Relaxed structures from a DFT study of C on As's site in GaAs (F-43m)

They can include metastable forms, forms that only their symmetry keeps from distorting, and reference structures, such as a clean host or a free molecule. Many lattices were held, and may come from another functional. Learned potentials proposed many of the starting structures, and made any amorphous part.

A supercell with the defect (31 As, 1 C and 32 Ga atoms, charge -1), relaxed in r2SCAN:
64
Lattice="0 0 -11.3358 11.3362 0 0 0 -11.3362 0" pbc="T T T"
As 1.419 -9.919 -9.917
As 7.085 -9.92 -9.919
As 4.262 -7.096 -9.917
As 9.916 -7.093 -9.916
As 1.418 -4.254 -9.918
As 7.085 -4.253 -9.917
As 4.255 -1.416 -9.918
As 9.91 -1.408 -9.924
Ga 2.861 -11.33 -8.475
Ga 8.5 -11.334 -8.482
Ga 5.671 -8.506 -8.477
Ga 11.307 -8.511 -8.471
Ga 2.836 -5.672 -8.5
Ga 8.494 -5.697 -8.474
Ga 5.675 -2.804 -8.472
Ga 11.329 -2.831 -8.507
As 1.42 -7.097 -7.073
As 4.261 -4.255 -7.075
As 9.915 -4.255 -7.079
As 1.417 -1.416 -7.082
As 4.316 -9.947 -7.022
As 9.857 -9.906 -7.022
As 7.111 -7.151 -7.021
As 7.071 -1.355 -7.022
Ga 2.86 -8.508 -5.665
Ga 5.671 -5.694 -5.665
Ga 11.307 -5.698 -5.66
Ga 2.864 -2.804 -5.662
Ga 8.501 -2.815 -5.671
Ga 11.318 0 -5.672
Ga 5.899 -11.11 -5.437
Ga 8.277 -8.732 -5.437
As 1.417 -9.922 -4.251
C 7.081 -9.915 -4.256
As 9.857 -7.147 -4.264
As 1.419 -4.253 -4.251
As 7.086 -4.252 -4.25
As 4.313 -1.355 -4.265
As 4.316 -7.151 -4.226
As 9.855 -1.353 -4.243
Ga 8.27 -11.103 -3.067
Ga 5.899 -8.733 -3.059
Ga 11.318 -8.5 -2.837
Ga 2.863 -5.698 -2.843
Ga 8.503 -5.687 -2.833
Ga 5.666 -2.815 -2.837
Ga 11.305 -2.802 -2.85
Ga 2.853 -0.001 -2.834
As 4.314 -9.907 -1.48
As 9.856 -9.928 -1.482
As 7.073 -7.148 -1.48
As 7.094 -1.353 -1.482
As 1.42 -7.094 -1.422
As 4.26 -4.256 -1.423
As 9.914 -4.247 -1.422
As 1.415 -1.413 -1.421
Ga 11.306 -11.32 -0.032
Ga 2.865 -8.511 -0.03
Ga 8.501 -8.501 -0.019
Ga 5.678 -5.699 -0.03
Ga 11.333 -5.669 -0.004
Ga 2.834 -2.836 -0.005
Ga 8.486 -2.802 -0.032
Ga 5.665 0 -0.019

A supercell with the defect (31 As, 1 C and 32 Ga atoms, charge -1), relaxed in PBEsol:
64
Lattice="0 0 -11.3358 11.3362 0 0 0 -11.3362 0" pbc="T T T"
As 1.418 -9.919 -9.918
As 7.085 -9.921 -9.918
As 4.263 -7.097 -9.915
As 9.915 -7.094 -9.917
As 1.418 -4.254 -9.919
As 7.085 -4.252 -9.917
As 4.255 -1.416 -9.919
As 9.91 -1.408 -9.925
Ga 2.863 -11.33 -8.473
Ga 5.673 -8.507 -8.473
Ga 11.306 -8.511 -8.469
Ga 2.837 -5.671 -8.499
Ga 8.496 -5.698 -8.473
Ga 5.675 -2.804 -8.47
Ga 11.333 -2.83 -8.508
Ga 8.501 0 -8.48
As 1.421 -7.097 -7.073
As 4.263 -4.255 -7.073
As 9.918 -4.252 -7.083
As 1.418 -1.415 -7.081
As 4.319 -9.951 -7.017
As 9.853 -9.903 -7.018
As 7.117 -7.154 -7.016
As 7.068 -1.351 -7.018
Ga 2.863 -8.507 -5.663
Ga 5.673 -5.697 -5.663
Ga 11.306 -5.7 -5.661
Ga 2.866 -2.804 -5.661
Ga 8.502 -2.817 -5.672
Ga 11.318 0 -5.671
Ga 5.905 -11.106 -5.431
Ga 8.272 -8.739 -5.431
As 1.418 -9.921 -4.251
C 7.079 -9.914 -4.258
As 9.853 -7.152 -4.269
As 1.418 -4.253 -4.251
As 7.086 -4.252 -4.251
As 4.317 -1.351 -4.269
As 4.32 -7.154 -4.219
As 9.851 -1.349 -4.242
Ga 8.263 -11.099 -3.074
Ga 5.905 -8.74 -3.064
Ga 11.303 -2.802 -2.851
Ga 11.317 -8.501 -2.836
Ga 2.863 -5.698 -2.84
Ga 8.502 -5.69 -2.835
Ga 5.666 -2.816 -2.837
Ga 2.855 0 -2.834
As 4.318 -9.903 -1.483
As 9.85 -9.931 -1.488
As 7.069 -7.153 -1.483
As 7.094 -1.349 -1.487
As 1.419 -7.094 -1.421
As 4.259 -4.255 -1.422
As 9.91 -4.247 -1.426
As 1.412 -1.411 -1.425
Ga 11.303 -11.319 -0.034
Ga 2.867 -8.511 -0.03
Ga 8.501 -8.502 -0.019
Ga 5.677 -5.701 -0.029
Ga 11.332 -5.668 -0.004
Ga 2.832 -2.833 -0.006
Ga 8.484 -2.801 -0.034
Ga 5.665 0 -0.018

A supercell with the defect (31 As, 1 C and 32 Ga atoms, charge -1), relaxed in RPBE:
64
Lattice="0 0 -11.3358 11.3362 0 0 0 -11.3362 0" pbc="T T T"
As 1.418 -9.919 -9.918
As 7.085 -9.92 -9.918
As 4.262 -7.096 -9.915
As 9.916 -7.093 -9.918
As 1.418 -4.254 -9.918
As 7.085 -4.252 -9.918
As 4.255 -1.416 -9.918
As 9.91 -1.408 -9.924
Ga 2.862 -11.329 -8.474
Ga 5.671 -8.506 -8.473
Ga 11.307 -8.512 -8.47
Ga 2.836 -5.671 -8.499
Ga 8.494 -5.698 -8.474
Ga 5.677 -2.804 -8.47
Ga 11.331 -2.83 -8.508
Ga 8.501 0.001 -8.48
As 1.421 -7.097 -7.073
As 4.262 -4.255 -7.074
As 9.917 -4.252 -7.082
As 1.417 -1.416 -7.082
As 4.318 -9.954 -7.018
As 9.853 -9.899 -7.018
As 7.119 -7.153 -7.017
As 7.064 -1.351 -7.018
Ga 2.863 -8.506 -5.664
Ga 5.672 -5.697 -5.665
Ga 11.306 -5.699 -5.659
Ga 2.865 -2.804 -5.66
Ga 8.502 -2.816 -5.672
Ga 11.318 0.001 -5.671
Ga 5.902 -11.107 -5.434
Ga 8.273 -8.737 -5.434
As 1.418 -9.921 -4.25
C 7.08 -9.915 -4.256
As 9.852 -7.151 -4.273
As 1.418 -4.253 -4.251
As 7.086 -4.252 -4.251
As 4.316 -1.351 -4.272
As 4.32 -7.154 -4.217
As 9.852 -1.35 -4.238
Ga 8.267 -11.102 -3.071
Ga 5.903 -8.738 -3.063
Ga 11.304 -2.801 -2.851
Ga 11.316 -8.5 -2.837
Ga 2.862 -5.698 -2.843
Ga 8.502 -5.689 -2.834
Ga 5.666 -2.815 -2.837
Ga 2.854 -0.001 -2.833
As 4.318 -9.9 -1.483
As 9.851 -9.935 -1.487
As 7.065 -7.153 -1.483
As 7.099 -1.349 -1.486
As 1.419 -7.093 -1.421
As 4.26 -4.256 -1.422
As 9.912 -4.247 -1.424
As 1.416 -1.414 -1.421
Ga 11.304 -11.319 -0.034
Ga 2.867 -8.512 -0.03
Ga 8.501 -8.502 -0.02
Ga 5.679 -5.702 -0.029
Ga 11.333 -5.667 -0.005
Ga 2.834 -2.836 -0.004
Ga 8.483 -2.801 -0.034
Ga 5.665 0 -0.019
